Relaxed surfaces of MgZrO3 (R-3)

Miller indices refer to the conventional cell with roughly a = 5.3 Å, c = 14.2 Å. A slab's termination, or an adsorbate's site, needn't be the most stable one. Unless it was free, the lattice is the bulk crystal's, which may come from another functional.

A (11-20) slab with H2O added as an adsorbate (2 H, 12 Mg, 37 O and 12 Zr atoms), relaxed in r2SCAN with the first 20 atoms held:
63
Lattice="-5.0592 7.7327 0 -6.1929 -7.7327 0 0 0 22.4732" pbc="T T F"
O -6.015 -5.711 6.382
O -5.447 2.022 6.383
O -9.468 -0.805 6.597
O -3.841 -0.804 6.597
O -8.01 -3.098 6.652
O -7.442 4.635 6.652
Zr -7.543 -1.27 7.215
Zr -1.917 -1.27 7.216
Mg -7.536 -4.921 7.338
Zr -9.758 1.069 7.332
Zr -4.132 1.069 7.333
Mg -6.969 2.812 7.338
Mg -4.232 -2.775 7.494
Mg -3.665 4.957 7.494
O -7.591 0.789 7.817
O -1.965 0.789 7.819
O -4.034 -4.701 8.172
O -3.466 3.032 8.173
O -5.908 -1.969 8.269
O -5.341 5.764 8.271
O -8.576 -1.784 8.98
O -2.944 -1.8 8.983
O -10.414 0.759 9.222
O -4.774 0.768 9.226
O -6.873 -4.662 9.313
O -6.219 3.058 9.277
Mg -6.813 1.029 9.729
Mg -1.122 1.031 9.826
Zr -6.993 -2.735 9.925
Zr -6.421 4.983 9.907
Zr -4.224 2.714 10.018
Zr -4.756 -5.046 10.08
Mg -4.465 -1.045 10.181
Mg -10.06 -1.012 10.253
O -5.011 -3.08 10.684
O -6.473 -0.732 10.725
O -4.4 4.622 10.683
O -0.827 -0.813 10.804
O -8.254 1.798 10.917
O -2.658 1.748 11.049
O -5.99 -5.812 11.695
O -7.872 -2.951 11.75
O -7.232 4.667 11.745
O -5.325 1.984 11.792
O -3.655 -0.795 12.122
O -9.372 -0.747 12.216
Mg -7.554 -4.797 12.358
Mg -7.148 2.711 12.411
Mg -4.428 -2.736 12.623
Zr -1.49 -1.298 12.646
Zr -7.236 -0.921 12.579
Mg -3.658 4.855 12.635
Zr -3.728 1.243 12.748
Zr -9.557 1.315 13.054
O -3.914 -4.546 13.212
O -7.55 0.894 13.426
O -3.067 3 13.359
O -5.946 -1.917 13.541
O -5.259 5.454 13.57
O -1.997 0.407 13.8
H -1.223 0.754 14.311
O -5.797 -6.541 14.62
H -5.639 -6.207 15.504

A (11-20) slab with H2O added as an adsorbate (2 H, 12 Mg, 37 O and 12 Zr atoms), relaxed in r2SCAN with the first 20 atoms held:
63
Lattice="-5.0592 7.7327 0 -6.1929 -7.7327 0 0 0 22.4732" pbc="T T F"
O -6.015 -5.711 6.382
O -5.447 2.022 6.383
O -9.468 -0.805 6.597
O -3.841 -0.804 6.597
O -8.01 -3.098 6.652
O -7.442 4.635 6.652
Zr -7.543 -1.27 7.215
Zr -1.917 -1.27 7.216
Mg -7.536 -4.921 7.338
Zr -9.758 1.069 7.332
Zr -4.132 1.069 7.333
Mg -6.969 2.812 7.338
Mg -4.232 -2.775 7.494
Mg -3.665 4.957 7.494
O -7.591 0.789 7.817
O -1.965 0.789 7.819
O -4.034 -4.701 8.172
O -3.466 3.032 8.173
O -5.908 -1.969 8.269
O -5.341 5.764 8.271
O -8.561 -1.776 8.982
O -2.935 -1.785 8.996
O -10.386 0.756 9.243
O -4.828 0.766 9.216
O -6.825 -4.667 9.269
O -6.251 3.051 9.31
Mg -6.852 1.003 9.723
Mg -1.098 1.059 9.838
Zr -6.994 -2.771 9.923
Zr -6.409 4.994 9.911
Zr -4.239 2.695 10.013
Zr -4.744 -5.026 10.07
Mg -4.452 -1.02 10.223
Mg -10.038 -1.026 10.266
O -4.984 -3.065 10.682
O -4.398 4.625 10.659
O -6.463 -0.731 10.788
O -0.803 -0.807 10.851
O -2.704 1.628 10.898
O -8.244 1.82 10.994
O -5.906 -5.667 11.716
O -7.93 -2.938 11.686
O -7.207 4.663 11.758
O -5.171 2.096 11.92
O -9.308 -0.707 12.211
O -3.665 -0.825 12.253
Mg -7.008 2.704 12.462
Mg -4.327 -2.77 12.616
Zr -7.246 -1.018 12.597
Mg -3.606 4.722 12.583
Zr -1.432 -1.351 12.687
Zr -3.469 1.315 12.702
Mg -6.995 -4.315 13.029
Zr -9.463 1.39 12.978
O -3.721 -4.535 13.309
O -7.475 0.803 13.444
O -2.761 3.018 13.396
O -6.127 -2.452 13.453
O -5.153 5.404 13.558
O -1.905 0.335 13.859
O -6.019 -5.843 14.341
H -1.193 0.887 14.266
H -5.776 -5.526 15.216

A (11-20) slab with H2O added as an adsorbate (2 H, 12 Mg, 37 O and 12 Zr atoms), relaxed in r2SCAN with the first 20 atoms held:
63
Lattice="-5.0592 7.7327 0 -6.1929 -7.7327 0 0 0 22.4732" pbc="T T F"
O -6.015 -5.711 6.382
O -5.447 2.022 6.383
O -9.468 -0.805 6.597
O -3.841 -0.804 6.597
O -8.01 -3.098 6.652
O -7.442 4.635 6.652
Zr -7.543 -1.27 7.215
Zr -1.917 -1.27 7.216
Mg -7.536 -4.921 7.338
Zr -9.758 1.069 7.332
Zr -4.132 1.069 7.333
Mg -6.969 2.812 7.338
Mg -4.232 -2.775 7.494
Mg -3.665 4.957 7.494
O -7.591 0.789 7.817
O -1.965 0.789 7.819
O -4.034 -4.701 8.172
O -3.466 3.032 8.173
O -5.908 -1.969 8.269
O -5.341 5.764 8.271
O -8.571 -1.804 8.988
O -2.944 -1.799 8.987
O -10.425 0.764 9.211
O -4.791 0.776 9.211
O -6.87 -4.661 9.296
O -6.248 3.098 9.266
Mg -6.8 1.041 9.759
Mg -1.158 1.078 9.773
Zr -6.437 4.992 9.936
Zr -7.001 -2.756 9.952
Zr -4.241 2.736 10.01
Zr -4.769 -5.05 10.077
Mg -4.494 -1.052 10.131
Mg -10.064 -0.999 10.194
O -4.982 -3.082 10.676
O -6.466 -0.757 10.73
O -0.859 -0.733 10.749
O -4.417 4.668 10.682
O -8.255 1.82 10.914
O -2.706 1.792 11.012
O -5.955 -5.809 11.71
O -5.384 1.978 11.678
O -7.795 -3.031 11.82
O -7.134 4.739 11.851
O -9.313 -0.787 12.134
O -3.628 -0.783 12.062
Mg -7.625 -4.984 12.448
Mg -7.142 2.724 12.395
Mg -4.352 -2.779 12.613
Zr -7.165 -0.981 12.6
Zr -1.585 -1.001 12.555
Mg -3.645 4.924 12.557
Zr -3.814 1.288 12.763
Zr -9.481 1.25 13.004
O -3.891 -4.589 13.244
O -3.29 3.095 13.308
O -1.915 0.756 13.417
O -7.452 0.862 13.356
O -5.786 -1.852 13.56
O -5.187 5.743 13.677
H -4.782 6.454 14.221
O -10.413 0.475 14.605
H -5.869 -6.884 15.321

A (11-20) slab with NH3 added as an adsorbate (3 H, 12 Mg, 1 N, 36 O and 12 Zr atoms), relaxed in r2SCAN with the first 20 atoms held:
64
Lattice="-5.0592 7.7327 0 -6.1929 -7.7327 0 0 0 22.4732" pbc="T T F"
O -6.015 -5.711 6.382
O -5.447 2.022 6.383
O -9.468 -0.805 6.597
O -3.841 -0.804 6.597
O -8.01 -3.098 6.652
O -7.442 4.635 6.652
Zr -7.543 -1.27 7.215
Zr -1.917 -1.27 7.216
Mg -7.536 -4.921 7.338
Zr -9.758 1.069 7.332
Zr -4.132 1.069 7.333
Mg -6.969 2.812 7.338
Mg -4.232 -2.775 7.494
Mg -3.665 4.957 7.494
O -7.591 0.789 7.817
O -1.965 0.789 7.819
O -4.034 -4.701 8.172
O -3.466 3.032 8.173
O -5.908 -1.969 8.269
O -5.341 5.764 8.271
O -8.57 -1.801 8.985
O -2.946 -1.803 8.986
O -10.412 0.772 9.211
O -4.796 0.765 9.215
O -6.804 -4.638 9.261
O -6.303 3.068 9.299
Mg -1.17 1.036 9.743
Mg -6.783 1.072 9.768
Zr -6.999 -2.743 9.929
Zr -6.433 4.973 9.947
Zr -4.808 -5.001 10.012
Mg -10.119 -1.055 10.134
Zr -4.191 2.679 10.084
Mg -4.436 -0.998 10.198
O -4.98 -3.071 10.682
O -0.84 -0.754 10.722
O -6.485 -0.74 10.747
O -4.419 4.65 10.677
O -2.608 1.823 10.89
O -8.325 1.787 11.009
O -5.943 -5.77 11.695
O -5.386 1.918 11.722
O -7.686 -3.005 11.842
O -7.229 4.71 11.815
O -9.253 -0.796 12.071
O -3.694 -0.787 12.132
Mg -7.721 -5.018 12.388
Mg -7.053 2.763 12.437
Mg -4.206 -2.812 12.561
Zr -7.202 -1.03 12.555
Zr -1.554 -0.964 12.585
Mg -3.81 4.959 12.621
Zr -9.414 1.277 12.758
Zr -3.889 1.249 13.039
O -3.329 3.153 13.224
O -3.835 -4.645 13.306
O -7.512 0.734 13.42
O -1.877 0.864 13.382
O -5.247 5.897 13.559
O -5.738 -1.986 13.679
H -5.329 -1.272 14.234
N -4.814 0.513 14.796
H -5.749 0.808 15.056
H -4.268 0.484 15.65

A (11-20) slab with NH3 added as an adsorbate (3 H, 12 Mg, 1 N, 36 O and 12 Zr atoms), relaxed in r2SCAN with the first 20 atoms held:
64
Lattice="-5.0592 7.7327 0 -6.1929 -7.7327 0 0 0 22.4732" pbc="T T F"
O -6.015 -5.711 6.382
O -5.447 2.022 6.383
O -9.468 -0.805 6.597
O -3.841 -0.804 6.597
O -8.01 -3.098 6.652
O -7.442 4.635 6.652
Zr -7.543 -1.27 7.215
Zr -1.917 -1.27 7.216
Mg -7.536 -4.921 7.338
Zr -9.758 1.069 7.332
Zr -4.132 1.069 7.333
Mg -6.969 2.812 7.338
Mg -4.232 -2.775 7.494
Mg -3.665 4.957 7.494
O -7.591 0.789 7.817
O -1.965 0.789 7.819
O -4.034 -4.701 8.172
O -3.466 3.032 8.173
O -5.908 -1.969 8.269
O -5.341 5.764 8.271
O -8.578 -1.796 8.989
O -2.952 -1.8 8.985
O -10.419 0.773 9.212
O -4.809 0.771 9.204
O -6.843 -4.64 9.282
O -6.284 3.087 9.289
Mg -6.799 1.053 9.773
Mg -1.156 1.065 9.824
Zr -4.824 -4.987 10.011
Zr -7.033 -2.737 9.973
Zr -4.256 2.734 10.014
Zr -6.448 5.007 9.953
Mg -10.099 -1.033 10.179
Mg -4.476 -1.03 10.166
O -4.998 -3.068 10.685
O -6.472 -0.749 10.748
O -4.411 4.659 10.678
O -0.837 -0.767 10.763
O -8.313 1.819 10.985
O -2.706 1.782 10.959
O -5.937 -5.781 11.674
O -5.36 1.97 11.706
O -7.22 4.702 11.814
O -7.767 -2.998 11.853
O -9.272 -0.763 12.13
O -3.661 -0.791 12.122
Mg -7.029 2.777 12.487
Mg -4.267 -2.771 12.601
Zr -1.485 -1.082 12.645
Zr -7.115 -1.015 12.624
Mg -3.687 4.915 12.612
Zr -9.364 1.286 12.726
Zr -3.671 1.285 12.706
Mg -7.468 -4.909 12.763
O -3.843 -4.61 13.321
O -3.244 3.102 13.34
O -7.445 0.829 13.393
O -1.793 0.764 13.409
O -5.777 -1.945 13.62
O -5.199 5.719 13.582
H -6.318 -3.404 14.526
N -6.607 -4.39 14.65
H -5.804 -4.847 15.064
H -7.366 -4.439 15.321

A (11-20) slab with NH3 added as an adsorbate (3 H, 12 Mg, 1 N, 36 O and 12 Zr atoms), relaxed in r2SCAN with the first 20 atoms held:
64
Lattice="-5.0592 7.7327 0 -6.1929 -7.7327 0 0 0 22.4732" pbc="T T F"
O -6.015 -5.711 6.382
O -5.447 2.022 6.383
O -9.468 -0.805 6.597
O -3.841 -0.804 6.597
O -8.01 -3.098 6.652
O -7.442 4.635 6.652
Zr -7.543 -1.27 7.215
Zr -1.917 -1.27 7.216
Mg -7.536 -4.921 7.338
Zr -9.758 1.069 7.332
Zr -4.132 1.069 7.333
Mg -6.969 2.812 7.338
Mg -4.232 -2.775 7.494
Mg -3.665 4.957 7.494
O -7.591 0.789 7.817
O -1.965 0.789 7.819
O -4.034 -4.701 8.172
O -3.466 3.032 8.173
O -5.908 -1.969 8.269
O -5.341 5.764 8.271
O -8.575 -1.799 8.983
O -2.95 -1.793 8.985
O -10.416 0.766 9.217
O -4.789 0.773 9.215
O -6.854 -4.665 9.296
O -6.257 3.086 9.279
Mg -6.801 1.042 9.77
Mg -1.159 1.048 9.776
Zr -7.006 -2.75 9.94
Zr -6.442 5 9.94
Zr -4.245 2.735 10.019
Zr -4.779 -5.03 10.052
Mg -10.077 -1.021 10.201
Mg -4.48 -1.042 10.172
O -4.988 -3.084 10.682
O -6.465 -0.76 10.735
O -4.423 4.658 10.689
O -0.846 -0.759 10.756
O -8.279 1.813 10.963
O -2.683 1.792 11.003
O -5.929 -5.771 11.726
O -5.359 1.973 11.705
O -7.812 -3.016 11.788
O -7.206 4.714 11.807
O -9.294 -0.77 12.141
O -3.683 -0.785 12.138
Mg -7.614 -4.934 12.437
Mg -7.085 2.747 12.417
Mg -4.336 -2.793 12.626
Zr -1.531 -1.075 12.613
Zr -7.153 -1.025 12.603
Mg -3.723 4.936 12.621
Zr -3.737 1.275 12.756
Zr -9.417 1.271 12.9
O -3.84 -4.604 13.304
O -3.253 3.105 13.324
O -7.452 0.826 13.391
O -1.839 0.763 13.43
O -5.854 -1.99 13.582
O -5.221 5.789 13.626
H -10.719 -0.508 14.622
N -10.493 0.486 14.827
H -6.342 -6.81 14.97
H -9.961 0.547 15.688

A (11-20) slab (12 Mg, 36 O and 12 Zr atoms), relaxed in r2SCAN with the first 20 atoms held:
60
Lattice="-5.0592 7.7327 0 -6.1929 -7.7327 0 0 0 22.4732" pbc="T T F"
O -6.015 -5.711 6.382
O -5.447 2.022 6.383
O -9.468 -0.805 6.597
O -3.841 -0.804 6.597
O -8.01 -3.098 6.652
O -7.442 4.635 6.652
Zr -7.543 -1.27 7.215
Zr -1.917 -1.27 7.216
Mg -7.536 -4.921 7.338
Zr -9.758 1.069 7.332
Zr -4.132 1.069 7.333
Mg -6.969 2.812 7.338
Mg -4.232 -2.775 7.494
Mg -3.665 4.957 7.494
O -7.591 0.789 7.817
O -1.965 0.789 7.819
O -4.034 -4.701 8.172
O -3.466 3.032 8.173
O -5.908 -1.969 8.269
O -5.341 5.764 8.271
O -8.578 -1.794 8.985
O -2.952 -1.795 8.986
O -10.419 0.769 9.214
O -4.793 0.769 9.215
O -6.842 -4.652 9.29
O -6.275 3.081 9.29
Mg -6.792 1.041 9.783
Mg -1.165 1.042 9.784
Zr -4.813 -4.997 10.02
Zr -7.016 -2.73 9.951
Zr -4.247 2.735 10.021
Zr -6.449 5.002 9.952
Mg -10.097 -1.036 10.188
Mg -4.47 -1.036 10.19
O -4.987 -3.076 10.681
O -4.421 4.656 10.682
O -6.468 -0.764 10.757
O -0.843 -0.764 10.758
O -8.309 1.799 10.986
O -2.683 1.8 10.987
O -5.921 -5.761 11.704
O -5.354 1.972 11.705
O -7.798 -3.025 11.801
O -7.231 4.707 11.803
O -9.295 -0.783 12.152
O -3.669 -0.783 12.153
Mg -7.594 -4.951 12.48
Mg -7.027 2.782 12.481
Mg -4.286 -2.807 12.629
Zr -7.127 -1.065 12.64
Zr -1.501 -1.065 12.641
Mg -3.719 4.926 12.629
Zr -9.342 1.275 12.755
Zr -3.715 1.275 12.756
O -3.817 -4.63 13.319
O -3.249 3.103 13.319
O -7.419 0.806 13.378
O -1.793 0.807 13.378
O -5.811 -2.022 13.584
O -5.243 5.711 13.585
